Relaxed surfaces of Au7Ga4Ni12 (C2/m)

Miller indices refer to the conventional cell with roughly a = 8.7 Å, b = 5.0 Å, c = 14.7 Å, beta = 90.1°. A slab's termination, or an adsorbate's site, needn't be the most stable one. Unless it was free, the lattice is the bulk crystal's, which may come from another functional.

A (001) slab (14 Au, 8 Ga and 24 Ni atoms, net moment 5.9 μB), relaxed in RPBE:
46
Lattice="5.0721 0 0 -0.0747 8.7417 0 0 0 29.6625" pbc="T T F"
Au 1.245 2.221 7.193
Au 0.034 0.027 8.939
Au 2.392 4.405 8.9
Au 4.963 5.896 9.346
Au 2.562 1.401 9.441
Au 4.94 3.014 9.437
Au 2.452 7.261 9.358
Ga 2.445 4.391 11.636
Ni 2.482 0.035 11.725
Ga 5.017 0.038 11.65
Ni 1.198 2.214 11.74
Ni 3.731 2.217 11.723
Ni 4.979 4.407 11.718
Ni 1.15 6.579 11.701
Ni 3.7 6.579 11.702
Ni 1.212 0.753 13.791
Ni 3.761 0.753 13.796
Ni 2.469 2.947 13.795
Ga 5 2.943 13.81
Ni 1.183 5.121 13.77
Ni 3.704 5.121 13.779
Ga 2.427 7.308 13.783
Ni 4.961 7.319 13.768
Ga 2.484 1.483 15.88
Ni 5.022 1.473 15.895
Ni 1.206 3.67 15.884
Ni 3.727 3.671 15.892
Ni 2.442 5.844 15.868
Ga 4.983 5.848 15.853
Ni 1.15 8.038 15.866
Ni 3.698 8.038 15.872
Ni 2.503 0.014 17.938
Ni 5.004 4.385 17.945
Ni 1.179 6.574 17.94
Ni 3.712 6.577 17.923
Ga 5.04 0.011 18.012
Ni 1.211 2.212 17.961
Ni 3.761 2.212 17.961
Ga 2.466 4.4 18.027
Au -0.03 5.777 20.226
Au 2.349 7.39 20.221
Au 2.458 1.53 20.304
Au 5.02 2.896 20.317
Au 4.951 0.023 20.724
Au 2.518 4.386 20.762
Au 3.665 6.571 22.47

A (001) slab with CO2H added as an adsorbate (14 Au, 1 C, 8 Ga, 1 H, 24 Ni and 2 O atoms, net moment 5.6 μB), relaxed in RPBE with the first 39 atoms held:
50
Lattice="5.0721 0 0 -0.0747 8.7417 0 0 0 29.6625" pbc="T T F"
Au 1.245 2.221 5.943
Au 0.034 0.027 7.689
Au 2.392 4.405 7.65
Au 4.963 5.896 8.096
Au 2.452 7.261 8.108
Au 2.562 1.401 8.191
Au 4.94 3.014 8.187
Ga 5.017 0.038 10.4
Ga 2.445 4.391 10.386
Ni 2.482 0.035 10.475
Ni 1.198 2.214 10.49
Ni 3.731 2.217 10.473
Ni 4.979 4.407 10.468
Ni 1.15 6.579 10.451
Ni 3.7 6.579 10.452
Ni 1.212 0.753 12.541
Ni 3.761 0.753 12.546
Ni 2.469 2.947 12.545
Ni 1.183 5.121 12.52
Ni 3.704 5.121 12.529
Ga 2.427 7.308 12.533
Ni 4.961 7.319 12.518
Ga 5 2.943 12.56
Ga 2.484 1.483 14.63
Ni 5.022 1.473 14.645
Ni 1.206 3.67 14.634
Ni 3.727 3.671 14.642
Ni 2.442 5.844 14.618
Ga 4.983 5.848 14.603
Ni 1.15 8.038 14.616
Ni 3.698 8.038 14.622
Ni 2.503 0.014 16.688
Ni 1.211 2.212 16.711
Ni 3.761 2.212 16.711
Ni 5.004 4.385 16.695
Ni 1.179 6.574 16.69
Ni 3.712 6.577 16.673
Ga 5.04 0.011 16.762
Ga 2.466 4.4 16.777
Au 2.482 1.483 19.048
Au 5.026 2.917 19.045
Au 5.013 5.816 19.042
Au 2.438 7.311 18.993
Au 5.036 0.039 19.439
Au 2.49 4.367 19.405
Au 3.902 6.968 21.393
C 3.528 6.529 23.379
H 0.351 6.432 23.791
O 2.374 6.451 23.755
O 4.549 6.329 24.227

A (001) slab with CO2H added as an adsorbate (14 Au, 1 C, 8 Ga, 1 H, 24 Ni and 2 O atoms, net moment 5.9 μB), relaxed in RPBE with the first 39 atoms held:
50
Lattice="5.0721 0 0 -0.0747 8.7417 0 0 0 29.6625" pbc="T T F"
Au 1.245 2.221 5.943
Au 0.034 0.027 7.689
Au 2.392 4.405 7.65
Au 4.963 5.896 8.096
Au 2.452 7.261 8.108
Au 2.562 1.401 8.191
Au 4.94 3.014 8.187
Ga 5.017 0.038 10.4
Ga 2.445 4.391 10.386
Ni 2.482 0.035 10.475
Ni 1.198 2.214 10.49
Ni 3.731 2.217 10.473
Ni 4.979 4.407 10.468
Ni 1.15 6.579 10.451
Ni 3.7 6.579 10.452
Ni 1.212 0.753 12.541
Ni 3.761 0.753 12.546
Ni 2.469 2.947 12.545
Ni 1.183 5.121 12.52
Ni 3.704 5.121 12.529
Ga 2.427 7.308 12.533
Ni 4.961 7.319 12.518
Ga 5 2.943 12.56
Ga 2.484 1.483 14.63
Ni 5.022 1.473 14.645
Ni 1.206 3.67 14.634
Ni 3.727 3.671 14.642
Ni 2.442 5.844 14.618
Ga 4.983 5.848 14.603
Ni 1.15 8.038 14.616
Ni 3.698 8.038 14.622
Ni 2.503 0.014 16.688
Ni 1.211 2.212 16.711
Ni 3.761 2.212 16.711
Ni 5.004 4.385 16.695
Ni 1.179 6.574 16.69
Ni 3.712 6.577 16.673
Ga 5.04 0.011 16.762
Ga 2.466 4.4 16.777
Au 2.477 1.517 19.007
Au 5.025 2.941 19.036
Au 5.014 5.829 18.983
Au 2.406 7.343 18.961
Au 4.998 0.033 19.379
Au 2.456 4.344 19.546
Au 3.456 6.181 21.269
O 0.127 0.328 21.765
C 4.755 8.456 22.797
O 4.116 7.355 22.944
H 0.021 0.191 23.768

A (001) slab (14 Au, 8 Ga and 24 Ni atoms, net moment 5.9 μB), relaxed in RPBE with the first 39 atoms held:
46
Lattice="5.0721 0 0 -0.0747 8.7417 0 0 0 29.6625" pbc="T T F"
Au 1.245 2.221 5.943
Au 0.034 0.027 7.689
Au 2.392 4.405 7.65
Au 4.963 5.896 8.096
Au 2.452 7.261 8.108
Au 2.562 1.401 8.191
Au 4.94 3.014 8.187
Ga 5.017 0.038 10.4
Ga 2.445 4.391 10.386
Ni 2.482 0.035 10.475
Ni 1.198 2.214 10.49
Ni 3.731 2.217 10.473
Ni 4.979 4.407 10.468
Ni 1.15 6.579 10.451
Ni 3.7 6.579 10.452
Ni 1.212 0.753 12.541
Ni 3.761 0.753 12.546
Ni 2.469 2.947 12.545
Ni 1.183 5.121 12.52
Ni 3.704 5.121 12.529
Ga 2.427 7.308 12.533
Ni 4.961 7.319 12.518
Ga 5 2.943 12.56
Ga 2.484 1.483 14.63
Ni 5.022 1.473 14.645
Ni 1.206 3.67 14.634
Ni 3.727 3.671 14.642
Ni 2.442 5.844 14.618
Ga 4.983 5.848 14.603
Ni 1.15 8.038 14.616
Ni 3.698 8.038 14.622
Ni 2.503 0.014 16.688
Ni 1.211 2.212 16.711
Ni 3.761 2.212 16.711
Ni 5.004 4.385 16.695
Ni 1.179 6.574 16.69
Ni 3.712 6.577 16.673
Ga 5.04 0.011 16.762
Ga 2.466 4.4 16.777
Au 2.488 1.52 19.041
Au 5.011 5.799 18.998
Au 2.386 7.338 18.985
Au 5.025 2.937 19.056
Au 2.5 4.395 19.448
Au 5.051 0.122 19.459
Au 3.924 6.99 21.25
